Relaxed point defects in Na2MgAl2P2SiO12 (I41/acd)

Each is one defect in a periodic cell, named by the atoms that it adds and removes. Nearby atoms may have rearranged, and its site needn't be the most stable one. Unless it was free, the lattice is the bulk crystal's, which may come from another functional.

One interstitial Na atom (Al8Mg4Na9O48P8Si4), relaxed in r2SCAN with the lattice free:
81
Lattice="5.867 -5.8752 5.752 5.8364 5.8364 5.7437 -5.8446 -5.8446 5.7603" pbc="T T T"
O 1.156 -2.47 2.538
Na 1.471 -0.278 3.1
Mg 0.106 -3.032 4.309
O 2.404 -3.449 4.639
O 3.452 2.426 4.657
O 1.804 0.526 5.22
O 5.359 -1.767 5.348
Na -2.647 -4.397 5.519
P 2.933 -4.406 5.749
Na 2.892 -1.445 5.748
P 2.92 1.451 5.746
O -0.456 -4.081 6.081
O 0.476 -1.79 6.074
O 5.36 4.028 6.057
O 1.824 -5.324 6.291
O 4.035 0.524 6.265
O 3.491 -3.431 6.845
Na -4.316 -4.454 7.189
Si 0.009 -2.928 7.186
Mg 5.54 -2.629 7.181
Si 5.839 2.901 7.177
O -0.503 -6.359 7.529
O 5.379 -5.413 7.507
O 6.342 -0.581 7.517
O 3.462 -6.989 8.084
O -2.407 -4.741 8.136
O 2.387 -1.124 8.097
O 1.152 -3.423 8.276
O -1.118 -2.449 8.305
O 4.701 2.434 8.288
Al 2.951 -8.772 8.616
P -1.454 -5.851 8.636
Na 1.49 -5.877 8.631
P 4.392 -5.881 8.616
Al 2.905 -2.942 8.641
P 1.46 -0.009 8.616
Na 4.356 0.019 8.614
P 7.317 -0.023 8.614
Al 8.824 -2.865 8.689
O 1.163 -8.317 8.947
O 7.007 -3.374 8.985
O 4.677 -2.449 9.014
O 3.466 -4.757 9.12
O 2.385 1.106 9.142
O -2.358 -6.984 9.163
O 8.267 -1.113 9.155
O 5.325 -6.393 9.742
O -0.498 -5.294 9.731
O 0.485 -0.541 9.705
O 6.359 0.507 9.724
Si 0.008 -8.786 10.038
Mg 0.027 -2.961 10.061
Si 5.852 -2.942 10.085
O 3.459 -8.259 10.38
O 2.36 -2.436 10.392
O 1.823 -6.4 11.003
O 4.05 -0.576 10.96
O 9.86 0.48 10.951
O 0.44 -9.941 11.137
O 5.383 -4.097 11.176
O 6.345 -1.811 11.192
Al 11.612 -0.077 11.417
P 2.947 -7.326 11.506
Al 5.838 -5.885 11.506
Al 0.008 -5.839 11.482
Na 2.943 -4.424 11.491
P 2.917 -1.48 11.486
Na 8.751 -1.477 11.52
Al 5.864 -0.046 11.517
O 0.489 -4.086 11.846
O 4.055 -6.396 12.039
O 1.807 -0.527 11.987
O 2.479 -8.313 12.616
O 8.245 -3.472 12.603
O 3.425 -2.431 12.594
Mg 5.942 -3.039 12.933
O 6.375 -5.342 13.263
O 2.39 -4.758 13.832
Na 4.379 -5.848 14.346
Al 2.948 -2.961 14.349
O 4.713 -3.443 14.674
